Relaxed surfaces of AuLiZn4Si4F30 (P-1)

Miller indices refer to the conventional cell with roughly a = 4.8 Å, b = 8.6 Å, c = 11.4 Å, alpha = 100.0°, beta = 77.8°, gamma = 106.4°. A slab's termination, or an adsorbate's site, needn't be the most stable one. Unless it was free, the lattice is the bulk crystal's, which may come from another functional.

A (1-20) slab (3 Au, 90 F, 3 Li, 12 Si and 12 Zn atoms), relaxed in r2SCAN+rVV10:
120
Lattice="10.9216 0 0 0.5993 11.3435 0 0 0 24.6916" pbc="T T F"
F 3.859 0.742 7.029
F 10.568 2.976 7.177
F 6.067 4.997 7.212
F 1.861 7.573 7.286
F 8.377 9.874 7.271
F 8.493 2.22 8.149
F 2.274 2.531 8.179
F 2.16 11.253 8.177
F 9.129 4.554 8.324
F 4.787 6.755 8.298
F 11.394 9.23 8.324
F 10.814 6.849 8.435
F 6.392 9.098 8.405
F 6.435 0.097 8.459
F 4.126 4.459 8.451
Si 9.9 3.148 8.627
Au 3.103 0.894 8.747
Si 5.623 5.314 8.726
Zn 6.685 1.982 8.753
Si 1.248 7.726 8.777
Si 7.868 9.894 8.796
Li 8.961 6.478 8.922
Zn 2.25 4.43 9.04
Zn 4.616 8.529 9.038
Zn 11.14 10.999 8.996
F 10.611 1.604 9.125
F 6.977 6.161 9.121
F 8.614 8.495 9.224
F 2.708 8.681 9.19
F 4.653 1.89 9.296
F 6.344 3.806 9.264
F 0.36 3.954 9.269
F 2.141 6.309 9.287
F 4.536 10.613 9.307
F 9.218 10.886 9.28
F 9.247 3.154 10.247
F 5.047 5.517 10.36
F 0.788 7.945 10.353
F 7.294 10.081 10.421
F 2.344 1.023 10.53
F 7.192 1.469 10.67
F 9.351 5.954 10.702
F 2.841 3.703 10.782
F 0.82 10.654 10.835
F 5.115 8.36 10.903
F 5.453 3.281 11.733
F 4.788 0.667 11.782
F 0.823 2.983 11.833
F 1.397 5.318 11.817
F 7.911 7.571 11.764
F 9.693 0.887 11.873
F 7.387 5.244 11.862
F 9.687 9.914 11.887
F 3.667 10.002 11.928
F 3.125 7.651 11.999
Zn 9.812 2.876 12.126
Si 8.794 6.176 12.22
Au 6.309 1.688 12.346
Si 2.155 3.956 12.315
Li 1.148 7.36 12.346
Zn 7.767 9.425 12.332
Zn 5.449 5.295 12.36
Si 11.062 10.764 12.377
Si 4.422 8.544 12.472
Zn 2.805 0.5 12.566
F 10.091 7.069 12.692
F 2.924 2.489 12.819
F 9.549 4.718 12.764
F 3.529 4.806 12.804
F 5.83 9.476 12.83
F 0.873 0.393 12.858
F 7.829 2.709 12.91
F 5.306 7.149 12.928
F 0.898 9.402 12.875
F 7.165 0.096 12.959
F 8.102 6.36 13.789
F 1.476 4.066 13.857
F 10.376 11.017 13.909
F 5.425 1.907 14.021
F 3.866 8.766 13.989
F 10.274 2.353 14.161
F 5.922 4.639 14.27
F 1.507 6.775 14.339
F 8.169 9.203 14.331
F 3.37 0.223 14.445
F 7.965 1.486 15.395
F 3.998 3.834 15.412
F 8.681 4.106 15.385
F 11.075 8.411 15.405
F 1.935 10.766 15.422
F 6.873 10.914 15.428
F 10.509 6.039 15.502
F 4.603 6.225 15.468
F 2.006 1.772 15.567
F 6.24 8.559 15.57
Zn 2.077 3.721 15.695
Zn 8.6 6.191 15.654
Zn 10.967 10.29 15.652
Li 4.256 8.242 15.769
Zn 5.932 1.395 15.938
Au 9.514 2.483 15.944
Si 5.349 4.826 15.895
Si 1.047 6.994 15.915
Si 7.593 9.406 15.965
Si 2.717 0.229 16.065
F 6.182 3.279 16.233
F 9.09 10.261 16.241
F 6.824 5.622 16.287
F 2.403 7.871 16.257
F 1.822 5.49 16.367
F 8.43 7.965 16.394
F 4.088 10.166 16.368
F 10.343 0.845 16.512
F 4.124 1.156 16.543
F 11.056 3.467 16.515
F 4.84 4.846 17.421
F 0.434 7.147 17.406
F 2.049 0.4 17.515
F 7.15 9.723 17.479
F 8.759 2.635 17.663

A (111) slab (3 Au, 90 F, 3 Li, 12 Si and 12 Zn atoms), relaxed in r2SCAN+rVV10 with the first 48 atoms held:
120
Lattice="10.9292 0 0 0.6089 11.3454 0 0 0 24.782" pbc="T T F"
F 10.097 4.781 10.449
F 7.784 0.121 10.527
F 3.529 2.396 10.452
F 10.393 7.481 10.617
F 3.512 5.303 10.747
F 1.512 9.288 10.657
F 1.2 0.643 10.826
F 7.767 3.027 10.823
F 6.193 9.733 10.893
F 8.027 7.866 11.768
F 0.801 2.736 11.888
F 7.347 5.142 11.92
F 1.391 5.603 11.888
F 3.053 7.349 11.886
F 9.95 9.81 11.913
F 5.092 0.479 11.999
F 10.098 0.998 11.982
F 5.699 3.368 12.004
F 4.088 10.065 11.972
Zn 6.292 6.771 12.231
Si 7.301 3.463 12.337
Zn 10.734 4.35 12.295
Si 3.028 5.663 12.32
Si 0.838 1.115 12.445
Li 4.069 2.289 12.391
Au 9.838 7.962 12.391
Zn 8.334 0.228 12.487
Si 5.72 10.261 12.462
Zn 2.455 9.153 12.551
F 2.44 1.21 12.778
F 8.97 3.58 12.8
F 3.047 4.099 12.783
F 4.659 5.858 12.81
F 7.338 1.842 12.894
F 9.727 6.113 12.869
F 5.695 8.574 12.896
F 7.357 10.32 12.894
F 1.401 10.782 12.863
F 0.72 8.057 13.014
F 2.554 6.19 13.889
F 0.372 1.55 13.959
F 6.939 3.935 13.956
F 5.236 10.621 14.035
F 7.236 6.635 14.125
F 9.284 8.442 14.165
F 4.61 2.182 14.33
F 0.355 4.457 14.255
F 9.58 11.142 14.333
F 2.495 8.402 7.055
F 6.558 6.299 7.209
F 10.814 3.963 7.29
F 4.208 1.403 7.39
F 9.262 10.678 7.4
F 11.081 8.699 8.202
F 3.798 3.582 8.318
F 2.005 10.696 8.293
F 10.334 6.06 8.385
F 4.42 6.443 8.362
F 6.029 8.288 8.371
F 8.154 1.42 8.537
F 2.189 1.836 8.544
F 8.767 4.221 8.543
F 7.16 10.963 8.494
Si 6.108 6.561 8.726
Si 10.379 4.354 8.79
Zn 9.407 7.703 8.824
Au 1.977 8.846 8.81
Si 3.927 1.935 8.896
Zn 2.974 5.191 8.895
Si 8.817 11.168 8.879
Li 7.178 3.141 9.032
Zn 0.507 1.078 9.08
Zn 5.57 10.055 9.082
F 5.534 2.135 9.226
F 1.154 4.56 9.193
F 6.166 4.992 9.207
F 7.754 6.828 9.233
F 10.492 2.731 9.341
F 1.93 6.985 9.261
F 3.882 0.264 9.435
F 3.793 8.996 9.379
F 8.807 9.448 9.383
F 10.484 11.256 9.358
F 5.676 7.028 10.351
F 3.072 8.895 14.431
F 4.257 4.314 15.347
F 8.576 1.846 15.441
F 9.193 4.667 15.424
F 10.87 6.476 15.399
F 4.954 6.927 15.403
F 6.818 8.939 15.521
F 0.994 9.095 15.549
F 6.985 0.018 15.589
F 2.605 2.443 15.556
F 2.581 10.932 15.575
Zn 7.631 3.5 15.702
Zn 3.178 5.869 15.7
Li 0.961 1.437 15.75
Si 4.212 2.643 15.886
Si 10.86 4.755 15.903
Zn 5.774 10.732 15.887
Si 8.689 0.224 15.992
Au 6.771 7.077 15.972
Zn 10.27 8.22 15.958
Si 2.64 9.362 16.056
F 10.301 0.357 16.239
F 5.95 2.742 16.238
F 10.914 3.158 16.245
F 1.587 4.96 16.288
F 2.718 7.635 16.411
F 4.328 9.48 16.42
F 9.343 9.863 16.397
F 4.341 0.996 16.465
F 6.743 5.228 16.489
F 8.596 7.225 16.58
F 3.931 3.175 17.392
F 10.415 5.245 17.382
F 8.254 0.615 17.492
F 2.189 9.625 17.573
F 6.253 7.522 17.727

A (01-3) slab (3 Au, 90 F, 3 Li, 12 Si and 12 Zn atoms), relaxed in r2SCAN+rVV10 with the first 46 atoms held:
120
Lattice="4.7943 0 0 0.0229 25.8517 0 0 0 24.718" pbc="T T F"
F 3.012 8.183 10.523
F 3.002 13.283 10.48
F 4.056 10.714 10.619
F 3.164 18.673 10.59
F 4.218 16.104 10.729
F 4.207 21.205 10.687
F 4.103 0.492 10.856
F 4.159 5.556 10.865
F 1.589 10.015 11.835
F 0.765 12.656 11.83
F 1.422 15.402 11.786
F 0.828 17.714 11.845
F 1.385 20.431 11.82
F 0.873 22.757 11.839
F 0.759 2.017 11.981
F 1.373 4.821 11.978
F 0.717 7.155 12.008
F 1.338 25.555 11.965
Zn 2.425 3.086 12.173
Zn 2.44 13.824 12.336
Si 0.056 16.29 12.341
Si 0.045 21.414 12.284
Si 4.772 0.534 12.434
Si 4.761 5.659 12.377
Zn 2.377 8.124 12.382
Au 0.011 10.974 12.359
Li 2.42 23.9 12.359
Zn 2.392 18.862 12.545
F 4.1 14.793 12.71
F 3.444 17.128 12.74
F 4.058 19.932 12.737
F 3.502 22.245 12.753
F 3.432 1.517 12.898
F 3.989 4.234 12.873
F 3.395 6.546 12.932
F 4.052 9.292 12.888
F 3.228 11.933 12.883
F 3.966 25.043 12.879
F 0.658 16.393 13.853
F 0.714 21.457 13.862
F 0.61 0.744 14.031
F 0.599 5.844 13.989
F 1.653 3.275 14.128
F 0.761 11.234 14.099
F 1.816 8.665 14.238
F 1.805 13.766 14.196
F 1.428 24.273 6.925
F 1.987 18.333 6.963
F 1.68 2.925 7.256
F 1.907 13.059 7.319
F 1.796 8.011 7.356
F 3.346 22.933 7.533
F 3.699 2.091 8.24
F 4.156 17.45 8.24
F 3.229 25.273 8.211
F 3.417 20.182 8.291
Si 2.182 23.967 8.298
F 3.221 4.424 8.417
F 3.784 7.138 8.508
F 3.273 9.497 8.458
F 3.857 12.226 8.474
F 3.353 14.582 8.457
F 1.26 22.46 8.552
Si 2.336 3.072 8.718
Au 2.585 18.512 8.747
Si 2.41 7.947 8.845
Zn 0.081 10.488 8.767
Si 2.472 13.129 8.824
Zn 4.685 0.643 8.981
Li 4.737 5.458 9.001
Zn 0.065 15.703 8.976
Zn 4.245 22.079 9.013
F 1.59 1.535 9.219
F 1.769 16.806 9.164
F 1.041 19.488 9.198
F 1.022 24.768 9.223
F 1.605 11.741 9.29
F 1.144 14.135 9.307
F 1.053 3.891 9.375
F 1.551 6.655 9.362
F 1.127 9.031 9.403
F 2.992 23.505 9.778
F 3.055 3.004 10.348
F 1.762 18.945 14.37
F 1.848 24.295 14.94
F 3.69 12.917 15.315
F 3.764 18.057 15.343
F 3.673 7.814 15.411
F 3.212 10.207 15.428
F 3.266 15.294 15.356
F 3.776 2.46 15.52
F 3.228 20.414 15.499
F 3.818 23.032 15.495
F 3.048 5.143 15.554
Zn 4.752 6.245 15.742
Li 0.08 16.491 15.717
Zn 0.132 21.305 15.737
Zn 0.595 25.721 15.705
Si 2.345 8.819 15.894
Si 2.407 14.001 15.873
Au 2.233 3.436 15.971
Zn 4.736 11.46 15.951
Si 2.481 18.877 16
F 0.96 9.723 16.244
F 1.034 14.81 16.21
F 3.58 25.34 16.166
F 1.464 7.367 16.261
F 1.544 12.451 16.26
F 1.596 17.524 16.301
F 1.4 1.767 16.427
Si 2.658 23.833 16.42
F 0.661 4.499 16.478
F 1.118 19.858 16.478
F 1.611 22.528 16.507
F 1.494 24.867 17.185
F 2.91 8.89 17.399
F 3.021 13.938 17.362
F 3.138 19.023 17.462
F 2.83 3.616 17.755
F 3.412 23.527 17.793

A (001) slab (2 Au, 60 F, 2 Li, 8 Si and 8 Zn atoms), relaxed in r2SCAN+rVV10:
80
Lattice="8.5686 0 0 2.6889 9.2039 0 0 0 25.2492" pbc="T T F"
F 6.336 1.333 6.888
F 6.759 4.454 7.259
F 2.876 7.509 7.34
F 1.149 2.877 7.388
F 7.233 6.719 7.465
Li 6.095 8.181 7.493
F 4.57 0.323 8.016
F 9.168 5.611 8.234
Si 6.162 0.698 8.314
Si 7.572 5.319 8.295
F 7.777 1.03 8.682
F 9.118 8.345 8.735
Zn 2.164 6.975 8.905
F 3.658 3.148 8.997
F 5.071 7.874 8.976
Zn 9.224 2.429 9.068
F 7.837 3.937 9.24
F 3.265 5.454 9.578
F 6.922 6.007 9.649
F 1.872 0.903 9.654
F 5.732 1.538 9.664
F 1.727 3.712 10.313
F 3.091 8.278 10.256
Si 3.389 3.961 10.354
Si 4.73 8.619 10.406
F 5.081 4.243 10.583
F 6.406 8.928 10.638
F 9.662 6.52 10.74
F 8.334 1.926 11.01
F 4.928 7.137 11.247
F 3.553 2.535 11.322
Zn 4.851 1.102 11.473
Zn 6.132 5.602 11.521
F 9.126 9.018 11.644
F 1.762 0.17 11.918
F 7.761 4.41 11.874
F 3.173 4.803 11.867
F 7.441 7.006 12.226
F 6.099 2.417 12.412
Au 9.348 7.265 12.503
Au 7.998 2.676 12.746
F 2.679 7.523 12.837
F 1.336 2.934 13.023
F 4.327 0.567 13.331
F 5.605 5.137 13.382
F 9.585 5.53 13.375
F 8.22 0.923 13.605
Zn 2.646 4.338 13.728
Zn 3.927 8.838 13.776
F 5.225 7.405 13.927
F 3.849 2.804 14.002
F 9.013 8.014 14.239
F 7.684 3.42 14.51
F 2.371 1.013 14.612
F 3.697 5.697 14.666
Si 4.047 1.321 14.843
Si 5.388 5.98 14.896
F 7.051 6.229 14.936
F 5.686 1.662 14.993
F 1.856 3.933 15.6
F 3.046 8.402 15.586
F 6.905 9.037 15.595
F 5.512 4.487 15.671
F 9.509 6.003 16.009
Zn 8.122 7.511 16.181
F 3.706 2.067 16.273
Zn 6.614 2.965 16.344
F 5.119 6.793 16.252
F 8.228 1.596 16.515
F 9.569 8.91 16.567
Si 8.496 0.039 16.935
F 8.178 4.329 17.015
Si 9.774 4.621 16.954
F 1.519 0.413 17.233
Li 2.683 1.76 17.757
F 1.545 3.221 17.784
F 5.901 2.432 17.909
F 7.628 7.063 17.861
F 2.019 5.487 17.99
F 11.01 8.607 18.361

A (1-20) slab (5 Au, 150 F, 5 Li, 20 Si and 20 Zn atoms), relaxed in r2SCAN+rVV10 with the first 78 atoms held:
200
Lattice="10.9216 0 0 0.5993 11.3435 0 0 0 31.7124" pbc="T T F"
Si 4.409 8.542 12.436
Zn 7.774 9.413 12.407
Zn 2.804 0.508 12.548
Si 11.078 10.747 12.475
F 2.946 2.509 12.706
F 3.506 4.829 12.703
F 10.104 7.085 12.701
F 9.595 4.722 12.763
F 5.811 9.487 12.778
F 0.883 0.413 12.907
F 7.832 2.725 12.883
F 5.327 7.157 12.858
F 0.968 9.396 12.892
F 7.184 0.104 12.964
F 1.494 4.041 13.804
F 8.167 6.335 13.861
F 3.896 8.739 13.981
F 10.457 10.959 14.037
F 5.489 1.857 14.071
F 10.283 2.363 14.131
F 5.914 4.605 14.165
F 1.554 6.826 14.221
F 8.204 9.229 14.341
F 3.356 0.18 14.398
F 8.588 4.116 15.238
F 7.94 1.495 15.319
F 3.967 3.807 15.295
F 4.481 6.168 15.31
F 11.044 8.407 15.345
F 10.56 6.077 15.424
F 6.777 10.842 15.439
F 1.905 1.711 15.496
F 6.267 8.479 15.501
F 1.944 10.735 15.499
Zn 2.046 3.713 15.654
Si 5.293 4.817 15.727
Zn 8.597 6.151 15.795
Si 1.041 7.022 15.766
Au 9.463 2.532 15.856
Li 4.302 8.204 15.856
Si 7.563 9.386 15.946
Zn 10.929 10.257 15.917
Si 2.712 0.248 15.985
Zn 5.958 1.352 16.058
F 6.1 3.353 16.217
F 6.66 5.673 16.213
F 2.336 7.929 16.211
F 1.827 5.566 16.273
F 8.965 10.331 16.289
F 4.037 1.257 16.418
F 10.986 3.57 16.393
F 8.481 8.001 16.368
F 4.123 10.24 16.403
F 10.338 0.948 16.474
F 4.649 4.885 17.315
F 0.4 7.179 17.372
F 2.09 0.46 17.548
F 7.05 9.583 17.491
F 8.643 2.701 17.582
F 2.515 3.208 17.641
F 9.068 5.449 17.675
F 4.708 7.67 17.732
F 6.51 1.024 17.908
F 11.358 10.073 17.851
F 0.821 4.96 18.748
F 0.173 2.339 18.83
F 7.122 4.652 18.805
F 7.635 7.012 18.82
F 9.332 0.343 18.95
F 2.793 6.921 18.934
F 3.277 9.251 18.855
F 4.499 0.236 19.01
F 5.059 2.555 19.006
F 9.422 9.323 19.012
Zn 5.201 4.557 19.164
Si 8.447 5.661 19.238
Zn 0.83 6.996 19.305
Si 4.195 7.866 19.276
F 3.849 0.727 7.012
F 10.55 2.963 7.145
F 6.073 5.002 7.151
F 1.825 7.577 7.253
F 8.408 9.871 7.325
F 8.477 2.215 8.127
F 2.261 2.518 8.144
F 4.788 6.762 8.228
F 2.146 11.245 8.173
F 9.117 4.551 8.297
F 11.382 9.237 8.327
F 4.114 4.469 8.369
F 10.8 6.852 8.436
F 6.412 9.087 8.428
F 6.439 0.082 8.493
Si 9.885 3.142 8.594
Au 3.092 0.887 8.729
Zn 6.674 1.971 8.748
Si 5.615 5.315 8.658
Si 1.238 7.731 8.754
Si 7.882 9.883 8.846
Zn 2.231 4.438 8.948
Li 8.959 6.479 8.944
Zn 4.614 8.526 8.994
F 10.596 1.605 9.111
F 6.965 6.155 9.08
F 2.704 8.679 9.146
Zn 11.142 10.99 9.05
F 6.319 3.807 9.211
F 0.346 3.953 9.229
F 2.137 6.311 9.249
F 4.639 1.888 9.275
F 8.626 8.483 9.271
F 4.527 10.611 9.294
F 9.223 10.882 9.34
F 9.227 3.157 10.217
F 5.021 5.52 10.289
F 0.801 7.95 10.339
F 2.331 1.016 10.51
F 7.304 10.065 10.462
F 7.171 1.488 10.666
F 2.803 3.721 10.694
F 9.328 5.969 10.729
F 5.083 8.37 10.859
F 0.795 10.681 10.896
F 5.444 3.271 11.729
F 4.79 0.66 11.805
F 0.81 2.968 11.789
F 1.35 5.309 11.77
F 7.898 7.563 11.834
F 7.398 5.239 11.912
F 3.636 9.997 11.918
F 9.673 0.874 11.992
F 3.118 7.64 11.975
F 9.707 9.894 11.993
Zn 9.797 2.88 12.074
Si 2.14 3.961 12.236
Zn 5.433 5.313 12.255
Si 8.806 6.178 12.268
Li 1.141 7.395 12.279
Au 6.311 1.687 12.359
Au 1.693 3.378 19.354
Li 7.463 9.013 19.434
Si 10.719 10.23 19.445
Si 5.864 1.104 19.476
Zn 3.171 11.095 19.457
Zn 9.129 2.185 19.638
F 9.254 4.191 19.721
F 9.818 6.514 19.719
F 5.486 8.769 19.737
F 4.967 6.411 19.795
F 1.205 11.169 19.8
F 7.195 2.097 19.923
F 3.214 4.405 19.907
F 0.706 8.846 19.879
F 7.254 11.099 19.943
F 2.56 1.793 19.983
F 7.809 5.727 20.816
F 3.52 8.038 20.854
F 5.201 1.344 21.018
F 0.834 3.576 21.047
F 10.197 10.439 20.983
F 5.673 4.048 21.202
F 1.3 6.343 21.25
F 7.803 8.458 21.373
F 3.583 10.888 21.423
F 9.699 1.908 21.495
F 3.365 3.176 22.437
F 10.303 5.526 22.372
F 4.076 5.798 22.418
F 10.9 7.926 22.442
F 7.658 1.112 22.484
F 1.686 1.258 22.502
F 6.467 10.097 22.463
F 8.33 3.459 22.601
F 5.899 7.729 22.566
F 1.638 10.254 22.632
Zn 8.383 5.418 22.662
Zn 3.99 7.882 22.719
Zn 5.774 0.626 22.764
Li 10.566 9.929 22.769
Si 0.722 6.525 22.867
Zn 1.331 3.094 22.965
Au 4.912 4.178 22.983
Si 7.365 8.677 22.958
Si 9.041 1.922 23.118
Si 2.989 11.093 23.055
F 1.566 4.983 23.219
F 3.891 0.596 23.343
F 2.192 7.321 23.284
F 8.725 9.556 23.277
F 9.809 0.514 23.416
F 8.143 7.172 23.386
F 6.458 5.164 23.539
F 3.816 9.646 23.484
F 5.743 2.546 23.569
F 10.449 2.849 23.585
F 11.118 6.537 24.388
F 6.779 8.831 24.46
F 1.931 0.063 24.562
F 8.376 2.102 24.567
F 4.155 4.338 24.701
